Relaxed surfaces of AgCu3I4 (P-43m)

Miller indices refer to the conventional cell with roughly a = 6.2 Å. A slab's termination, or an adsorbate's site, needn't be the most stable one. Unless it was free, the lattice is the bulk crystal's, which may come from another functional.

A (110) slab (3 Ag, 9 Cu and 12 I atoms), relaxed in r2SCAN with the first 8 atoms held:
24
Lattice="6.1605 0 0 0 8.7123 0 0 0 25.4014" pbc="T T F"
I 1.619 4.356 11.556
Cu 3.08 2.178 11.667
Cu 3.08 6.534 11.667
I 1.619 0 11.778
Cu 0 0 13.845
I 4.542 2.067 13.845
Ag 0 4.356 13.845
I 4.542 6.645 13.845
I 1.853 0 6.938
I 1.467 4.356 7.318
Cu 2.574 2.177 8.037
Cu 2.574 6.535 8.037
Ag 0.318 0 9.251
Cu 0.016 4.356 9.466
I 4.623 2.226 9.555
I 4.623 6.487 9.555
I 1.605 0 15.944
Cu 3.208 2.097 16.14
I 1.723 4.356 16.083
Cu 3.208 6.616 16.14
Ag 4.976 0 16.664
Cu 5.713 4.356 17.384
I 4.588 2.285 18.299
I 4.588 6.427 18.299

A (100) slab (3 Ag, 9 Cu and 12 I atoms), relaxed in r2SCAN:
24
Lattice="6.1605 0 0 0 6.1605 0 0 0 32.8816" pbc="T T F"
I 4.639 1.818 8.61
I 1.521 4.343 8.61
Cu 3.08 0 8.928
Ag 0 0 10.135
Cu 3.08 3.08 10.313
I 1.596 1.586 11.902
I 4.565 4.574 11.902
Cu 3.08 0 13.366
Cu 0 3.08 13.361
I 4.541 1.624 14.823
I 1.62 4.537 14.823
Ag 0 0 16.441
Cu 3.08 3.08 16.441
I 1.624 1.62 18.059
I 4.537 4.541 18.059
Cu 3.08 0 19.521
Cu 0 3.08 19.515
I 4.574 1.596 20.979
I 1.586 4.565 20.979
Cu 3.08 3.08 22.568
Ag 0 0 22.746
Cu 0 3.08 23.954
I 1.818 1.521 24.271
I 4.343 4.639 24.271

A (110) slab (3 Ag, 9 Cu and 12 I atoms), relaxed in r2SCAN:
24
Lattice="6.1605 0 0 0 8.7123 0 0 0 27.4684" pbc="T T F"
I 1.5 0.222 7.035
Cu 2.652 1.005 9.08
I 4.871 2.2 9.296
I 4.728 6.778 9.288
Cu 0.356 8.694 9.291
Ag 5.032 4.507 10.976
Cu 3.235 2.32 11.285
Cu 3.333 6.57 11.422
I 1.804 0.054 11.531
I 1.702 4.453 11.612
Ag 0.043 0.188 13.734
I 4.549 2.402 13.734
Cu 0.075 4.426 13.734
I 4.659 6.55 13.734
I 1.804 0.054 15.937
I 1.702 4.453 15.857
Cu 3.333 6.57 16.046
Cu 3.235 2.32 16.183
Ag 5.032 4.507 16.492
I 4.871 2.2 18.173
I 4.728 6.778 18.18
Cu 0.356 8.694 18.177
Cu 2.652 1.005 18.388
I 1.5 0.222 20.433

A (331) slab (8 Ag, 24 Cu and 32 I atoms), relaxed in r2SCAN with the first 27 atoms held:
64
Lattice="8.7123 0 0 4.3561 18.988 0 0 0 24.7366" pbc="T T F"
I 2.289 2.422 10.099
I 6.423 2.422 10.099
I 4.356 12.043 10.243
Cu 4.356 3.997 10.47
Ag 8.712 3.997 10.47
Cu 6.534 13.491 10.47
Cu 10.89 13.491 10.47
I 8.712 18.091 11.44
I 2.289 8.418 11.512
I 6.423 8.418 11.512
I 4.356 18.04 11.656
Cu 2.178 0.5 11.883
Cu 6.534 0.5 11.883
Cu 4.356 9.994 11.883
Ag 8.712 9.994 11.883
I 4.356 5.099 12.853
I 6.423 14.414 12.925
I 11.001 14.414 12.925
I 8.712 5.048 13.069
Cu 2.178 6.496 13.297
Cu 6.534 6.496 13.297
Cu 4.356 15.99 13.297
Ag 8.712 15.99 13.297
I 2.067 1.423 14.339
I 6.645 1.423 14.339
I 4.356 11.095 14.267
I 8.712 11.044 14.483
I 8.712 0.274 7.027
I 6.606 9.469 7.211
I 10.819 9.469 7.211
I 8.712 18.785 7.258
Cu 2.197 0.716 8.185
Cu 6.515 0.716 8.185
Cu 8.712 10.273 8.312
I 4.356 5.915 8.705
I 8.712 6.169 8.718
I 6.596 15.406 8.756
I 10.828 15.406 8.756
Cu 2.278 7.493 8.855
Cu 6.434 7.493 8.855
Ag 4.356 9.403 8.922
Ag 4.356 17.131 8.852
Cu 8.712 16.866 9.032
I 8.712 12.113 10.071
Ag 4.356 8.175 13.967
Cu 8.712 3.046 14.764
Cu 6.503 12.59 14.806
Cu 10.922 12.59 14.806
Ag 4.356 3.099 14.893
Cu 6.558 18.029 15.15
Cu 10.867 18.029 15.15
Cu 8.712 8.607 15.165
Ag 4.356 14.107 15.629
I 2.158 7.445 15.815
I 6.554 7.445 15.815
I 4.356 16.977 15.829
I 8.712 17.026 16.044
Cu 2.161 5.027 16.632
Cu 6.552 5.027 16.632
Cu 8.712 14.516 16.583
I 8.712 3.835 17.225
I 6.598 13.348 17.275
I 10.827 13.348 17.275
I 4.356 4.09 17.513

A (211) slab (5 Ag, 15 Cu and 20 I atoms), relaxed in r2SCAN with the first 12 atoms held:
40
Lattice="8.7123 0 0 0 10.6703 0 0 0 27.0392" pbc="T T F"
I 2.067 2.622 12.23
I 6.645 2.622 12.23
Cu 2.178 0 12.294
Cu 6.534 0 12.294
Cu 0 3.557 13.552
Ag 4.356 3.557 13.552
I 4.356 6.36 13.552
I 0 6.179 13.68
I 2.289 9.736 14.745
I 6.423 9.736 14.745
Cu 2.178 7.114 14.809
Cu 6.534 7.114 14.809
I 1.534 9.749 6.863
I 4.301 2.711 8.442
I 8.517 2.707 8.437
Ag 3.226 0.157 8.872
Cu 0.537 0.327 8.902
Cu 1.42 8.63 9.125
Cu 2.05 2.632 9.627
I 6.359 6.123 9.618
I 2.361 6.323 9.584
Cu 6.398 3.524 9.797
Ag 8.681 6.807 10.916
Cu 4.405 7.037 11.027
I 4.39 9.706 11.15
I 8.711 9.813 11.144
I 8.698 2.572 15.947
I 4.273 2.528 16.196
Cu 4.377 10.523 16.197
Cu 6.495 3.719 16.401
Ag 0.074 10.346 16.439
Ag 4.293 7.83 16.729
I 2.118 6.012 17.217
I 6.568 6.104 17.265
Cu 2.055 3.325 17.427
Cu 0.064 7.383 17.711
I 4.2 9.887 18.666
Cu 1.886 0.261 18.918
I 8.502 9.475 19.033
I 1.752 2.602 19.804
